Relaxed structures from a DFT study of the gas-phase oxidative addition Ir(Me-amd)(CO)2 + NH3 → IrH(Me-amd)(NH2)(CO)2; Me-amd: N,N'-dimethylacetamidinate

They can include metastable forms and fragments. Learned potentials proposed many of the starting structures.

A free molecule (6 C, 12 H, 1 Ir, 3 N and 2 O atoms, singlet), relaxed in ωB97X-D3(BJ):
24
pbc="F F F"
Ir -1.277 -0.889 0.094
C 0.025 1.632 1.892
H -0.46 2.476 1.368
H 1.018 1.973 2.231
H -0.572 1.409 2.79
N 0.103 0.457 1.064
C 1.046 0.193 0.179
C 2.274 1.016 -0.073
H 3.126 0.376 -0.342
H 2.077 1.698 -0.916
H 2.546 1.617 0.804
N 0.719 -0.896 -0.515
C 1.26 -1.227 -1.811
H 2.345 -1.037 -1.863
H 0.761 -0.643 -2.604
H 1.096 -2.296 -2.01
C -3.05 -0.591 0.649
O -4.131 -0.378 0.944
C -0.948 -2.384 1.24
O -0.749 -3.289 1.902
H -1.901 -1.872 -0.997
N -1.442 0.643 -1.279
H -1.664 1.518 -0.811
H -2.2 0.494 -1.937
